Relaxed structures: Pnma PdSi(111) on F-43m AlSb(110)

3 cells of PdSi(111) on 5 of AlSb(110), with [1-21] along [1-11]; the film is strained by +4.0% and −3.4% in the plane and −0.3% along its normal. The learned potential PET-MAD placed the film on the substrate, for up to three pairs of terminations. DFT then relaxed up to 6 Å on each side of the interface, with the rest of the substrate held and the rest of the film rigid, and the same atoms of each slab alone.

The interface (55 Al, 60 Pd, 55 Sb and 60 Si atoms), relaxed in r2SCAN+rVV10:
230
Lattice="-8.7189 6.1652 0 -4.3594 -12.3304 0 0 0 50.4" pbc="T T F"
Sb -6.543 -10.596 7.346
Sb -10.903 -4.431 7.346
Sb -6.543 -4.431 7.346
Sb -2.184 -4.431 7.346
Sb -6.543 1.735 7.346
Al -4.366 -11.844 8.156
Al -8.726 -5.679 8.156
Al -4.366 -5.679 8.156
Al -8.726 0.486 8.156
Al -4.366 0.486 8.156
Al -6.537 -9.275 9.673
Al -10.896 -3.109 9.673
Al -6.537 -3.109 9.673
Al -2.177 -3.109 9.673
Al -6.537 3.056 9.673
Sb -8.717 -7.724 9.812
Sb -4.357 -7.724 9.812
Sb -8.717 -1.559 9.812
Sb -4.357 -1.559 9.812
Sb -8.717 4.606 9.812
Sb -6.538 -10.76 11.926
Sb -10.897 -4.595 11.926
Sb -6.538 -4.595 11.926
Sb -2.178 -4.595 11.926
Sb -6.538 1.571 11.926
Al -4.36 -12.31 11.972
Al -8.72 -6.145 11.972
Al -4.36 -6.145 11.972
Al -8.72 0.02 11.972
Al -4.36 0.02 11.972
Al -6.539 -9.248 14.129
Sb -8.719 -7.707 14.129
Sb -4.359 -7.707 14.129
Al -10.899 -3.083 14.129
Al -6.539 -3.083 14.129
Al -2.18 -3.083 14.129
Sb -8.719 -1.541 14.129
Sb -4.359 -1.541 14.129
Al -6.539 3.083 14.129
Sb -8.719 4.624 14.129
Al -8.719 -6.165 16.308
Al -4.359 -6.165 16.308
Sb -10.899 -4.624 16.308
Sb -6.539 -4.624 16.308
Sb -2.18 -4.624 16.308
Al -8.719 0 16.308
Al -4.359 0 16.308
Al 0 0 16.308
Sb -6.539 1.541 16.308
Sb -2.18 1.541 16.308
Al -6.539 -9.248 18.488
Sb -8.719 -7.707 18.488
Sb -4.359 -7.707 18.488
Al -10.899 -3.083 18.488
Al -6.539 -3.083 18.488
Al -2.18 -3.083 18.488
Sb -8.719 -1.541 18.488
Sb -4.359 -1.541 18.488
Al -6.539 3.083 18.488
Sb -8.719 4.624 18.488
Al -8.719 -6.165 20.668
Al -4.359 -6.165 20.668
Sb -10.899 -4.624 20.668
Sb -6.539 -4.624 20.668
Sb -2.18 -4.624 20.668
Al -8.719 0 20.668
Al -4.359 0 20.668
Al 0 0 20.668
Sb -6.539 1.541 20.668
Sb -2.18 1.541 20.668
Al -6.539 -9.248 22.848
Sb -8.719 -7.707 22.848
Sb -4.359 -7.707 22.848
Al -10.899 -3.083 22.848
Al -6.539 -3.083 22.848
Al -2.18 -3.083 22.848
Sb -8.719 -1.541 22.848
Sb -4.359 -1.541 22.848
Al -6.539 3.083 22.848
Sb -8.719 4.624 22.848
Al -8.704 -6.187 25.019
Sb -10.893 -4.703 24.951
Sb -6.519 -4.682 24.975
Sb -2.172 -4.602 25.021
Al -8.728 0.012 25.021
Al -4.413 0.087 24.986
Sb -2.169 1.505 24.959
Al -4.324 -6.215 25.072
Sb -6.598 1.623 25.05
Al -8.722 6.124 25.083
Al -6.534 -3.022 27.033
Al -2.106 -2.832 27.025
Al -6.627 -9.293 27.099
Al -10.854 -3.236 27.129
Sb -4.395 -1.502 27.099
Sb -4.321 -7.911 27.194
Sb -8.739 -7.72 27.192
Sb -8.773 -1.599 27.165
Al -6.686 3.263 27.19
Sb -8.746 4.959 27.505
Sb -6.197 -4.713 29.002
Sb -2.104 -4.482 29.04
Sb -6.646 1.385 29.069
Al -4.051 -6.254 29.234
Al -8.855 -0.056 29.339
Sb -2.691 1.541 29.251
Al -8.281 -6.265 29.379
Sb -10.353 -4.618 29.4
Al -4.555 -0.363 29.504
Al -0.602 0.088 30.171
Si -7.871 -9.489 31.407
Si -2.133 -3.35 31.359
Si -9.442 -3.281 31.43
Si -11.426 -6.235 31.455
Si -5.794 -4.071 31.487
Pd -4.369 -1.991 31.581
Si -7.138 2.039 31.563
Pd -5.755 4.04 31.617
Si -4.277 -10.256 31.695
Pd -2.926 -8.169 31.661
Si -7.928 -6.974 31.707
Si -4.536 -6.277 31.676
Si -9.413 -0.761 31.656
Si -5.982 -0.141 31.721
Pd -8.71 4.156 31.774
Pd -7.304 -2.105 31.948
Si -2.215 -0.842 31.939
Pd -5.804 -8.26 31.98
Pd -7.905 -4.675 32.847
Pd -9.31 1.52 32.786
Pd -6.435 -10.834 32.911
Pd -10.889 -4.428 33.119
Pd -3.608 -4.393 33.065
Pd -5.025 1.748 33.126
Si -9.402 -8.189 33.874
Si -10.857 -2.017 33.895
Si -3.594 -2.042 33.912
Pd -11.566 -7.012 34.109
Pd -4.28 -6.977 34.113
Pd -5.739 -0.846 34.111
Si -4.318 -11.167 34.199
Si -5.793 -4.974 34.182
Si -7.23 1.196 34.191
Si -8.696 3.397 34.235
Si -5.788 -8.925 34.311
Si -7.243 -2.786 34.293
Pd -8.703 -0.771 34.343
Pd -7.269 -6.925 34.395
Pd -1.425 -0.781 34.387
Si -2.11 -5.658 34.53
Si -9.405 -5.695 34.584
Si -3.588 0.471 34.601
Pd -7.979 -9.452 35.425
Pd -9.423 -3.295 35.413
Pd -2.16 -3.302 35.429
Pd -3.653 -9.284 35.667
Pd -5.113 -3.113 35.69
Pd -6.567 3.048 35.689
Si -10.944 -6.85 36.48
Si -3.678 -6.85 36.48
Si -5.131 -0.684 36.48
Pd -4.405 -11.843 36.685
Pd -5.859 -5.677 36.685
Pd -7.312 0.488 36.685
Si -5.826 -9.782 36.818
Si -7.279 -3.617 36.818
Si -8.732 2.548 36.818
Si -7.368 -7.606 36.872
Si -8.821 -1.441 36.872
Si -1.555 -1.441 36.872
Pd -8.787 -5.546 37.008
Pd -10.24 0.619 37.008
Pd -2.974 0.619 37.008
Si -10.969 -4.374 37.211
Si -3.703 -4.374 37.211
Si -5.156 1.791 37.211
Pd -9.571 -8.117 38.007
Pd -11.024 -1.952 38.007
Pd -3.759 -1.952 38.007
Pd -5.231 -7.922 38.275
Pd -6.684 -1.756 38.275
Pd -8.137 4.409 38.275
Si -12.514 -5.515 39.077
Si -5.249 -5.515 39.077
Si -6.702 0.651 39.077
Pd -5.965 -10.485 39.292
Pd -7.418 -4.32 39.292
Pd -8.872 1.845 39.292
Si -7.435 -8.473 39.359
Si -8.889 -2.308 39.359
Si -1.623 -2.308 39.359
Si -8.908 -6.258 39.5
Si -10.361 -0.093 39.5
Si -3.095 -0.093 39.5
Pd -10.371 -4.24 39.583
Pd -3.106 -4.24 39.583
Pd -4.559 1.925 39.583
Si -3.818 -9.191 39.771
Si -5.271 -3.025 39.771
Si -6.724 3.14 39.771
Pd -11.079 -6.807 40.556
Pd -3.813 -6.807 40.556
Pd -5.267 -0.642 40.556
Pd -6.732 -6.632 40.742
Pd -8.185 -0.466 40.742
Pd -0.92 -0.466 40.742
Pd -7.447 -9.143 41.733
Pd -8.901 -2.978 41.733
Pd -1.635 -2.978 41.733
Si -5.292 -10.345 41.757
Si -6.746 -4.18 41.757
Si -8.199 1.986 41.757
Si -8.933 -7.211 41.907
Si -10.386 -1.045 41.907
Si -3.12 -1.045 41.907
Pd -11.832 -2.949 42.031
Pd -4.566 -2.949 42.031
Pd -6.019 3.216 42.031
Si -10.34 -4.924 42.174
Si -3.074 -4.924 42.174
Si -4.527 1.242 42.174
Si -5.324 -7.904 42.398
Si -6.777 -1.739 42.398
Si -8.23 4.426 42.398
Pd -12.476 -5.602 42.885
Pd -5.21 -5.602 42.885
Pd -6.664 0.563 42.885
Pd -8.233 -5.402 43.14
Pd -9.686 0.763 43.14
Pd -2.42 0.763 43.14

The strained slab of Pnma PdSi(111) alone (60 Pd and 60 Si atoms), relaxed in r2SCAN+rVV10:
120
Lattice="-8.7189 6.1652 0 -4.3594 -12.3304 0 0 0 25.6" pbc="T T F"
Si -8.061 -9.362 6.906
Si -9.514 -3.197 6.906
Si -2.248 -3.197 6.906
Si -11.835 -6.304 7.119
Si -4.569 -6.304 7.119
Si -6.022 -0.139 7.119
Si -4.279 -10.324 7.156
Pd -3.016 -8.21 7.196
Si -5.732 -4.159 7.156
Pd -4.469 -2.044 7.196
Si -7.185 2.006 7.156
Pd -5.923 4.121 7.196
Pd -5.899 -8.257 7.425
Si -8.078 -6.938 7.417
Pd -7.352 -2.092 7.424
Si -9.53 -0.773 7.417
Si -2.265 -0.773 7.417
Pd -8.806 4.074 7.425
Pd -7.947 -4.672 8.285
Pd -9.4 1.493 8.285
Pd -2.134 1.493 8.285
Pd -10.875 -4.382 8.683
Pd -3.609 -4.382 8.682
Pd -5.062 1.783 8.682
Si -9.401 -8.19 9.405
Si -10.854 -2.025 9.405
Si -3.589 -2.025 9.405
Pd -11.596 -6.983 9.628
Pd -4.33 -6.983 9.628
Pd -5.784 -0.818 9.628
Si -4.362 -11.128 9.651
Si -5.815 -4.963 9.651
Si -7.268 1.202 9.651
Si -5.824 -8.943 9.766
Si -7.277 -2.778 9.766
Si -8.73 3.387 9.766
Pd -7.269 -6.905 9.947
Pd -8.722 -0.74 9.947
Pd -1.456 -0.74 9.947
Si -9.415 -5.686 10.08
Si -2.149 -5.686 10.08
Si -3.602 0.48 10.08
Pd -7.991 -9.46 10.957
Pd -9.444 -3.295 10.957
Pd -2.178 -3.295 10.957
Pd -3.693 -9.266 11.187
Pd -5.146 -3.101 11.187
Pd -6.599 3.064 11.187
Si -10.967 -6.841 11.989
Si -3.701 -6.841 11.989
Si -5.154 -0.675 11.989
Pd -4.428 -11.834 12.194
Pd -5.881 -5.668 12.194
Pd -7.334 0.497 12.194
Si -5.849 -9.773 12.327
Si -7.302 -3.608 12.327
Si -8.755 2.557 12.327
Si -7.39 -7.597 12.38
Si -8.844 -1.432 12.38
Si -1.578 -1.432 12.38
Pd -8.81 -5.537 12.516
Pd -10.263 0.628 12.516
Pd -2.997 0.628 12.516
Si -10.991 -4.365 12.72
Si -3.726 -4.365 12.72
Si -5.179 1.8 12.72
Pd -9.594 -8.108 13.516
Pd -11.047 -1.943 13.516
Pd -3.782 -1.943 13.516
Pd -5.254 -7.913 13.784
Pd -6.707 -1.747 13.784
Pd -8.16 4.418 13.784
Si -12.537 -5.506 14.586
Si -5.272 -5.506 14.586
Si -6.725 0.66 14.586
Pd -5.988 -10.476 14.801
Pd -7.441 -4.311 14.801
Pd -8.895 1.854 14.801
Si -7.458 -8.464 14.868
Si -8.912 -2.299 14.868
Si -1.646 -2.299 14.868
Si -8.931 -6.249 15.009
Si -10.384 -0.084 15.009
Si -3.118 -0.084 15.009
Pd -10.394 -4.231 15.091
Pd -3.128 -4.231 15.091
Pd -4.582 1.934 15.091
Si -3.841 -9.182 15.28
Si -5.294 -3.016 15.28
Si -6.747 3.149 15.28
Pd -11.102 -6.798 16.065
Pd -3.836 -6.798 16.065
Pd -5.289 -0.633 16.065
Pd -6.755 -6.623 16.25
Pd -8.208 -0.457 16.25
Pd -0.943 -0.457 16.25
Pd -7.47 -9.134 17.242
Pd -8.923 -2.969 17.242
Pd -1.658 -2.969 17.242
Si -5.315 -10.336 17.266
Si -6.768 -4.171 17.266
Si -8.222 1.995 17.266
Si -8.956 -7.202 17.416
Si -10.409 -1.036 17.416
Si -3.143 -1.036 17.416
Pd -11.855 -2.94 17.54
Pd -4.589 -2.94 17.54
Pd -6.042 3.225 17.54
Si -10.363 -4.915 17.683
Si -3.097 -4.915 17.683
Si -4.55 1.251 17.683
Si -5.346 -7.895 17.907
Si -6.8 -1.73 17.907
Si -8.253 4.435 17.907
Pd -12.499 -5.593 18.394
Pd -5.233 -5.593 18.394
Pd -6.686 0.572 18.394
Pd -8.256 -5.393 18.648
Pd -9.709 0.772 18.648
Pd -2.443 0.772 18.648
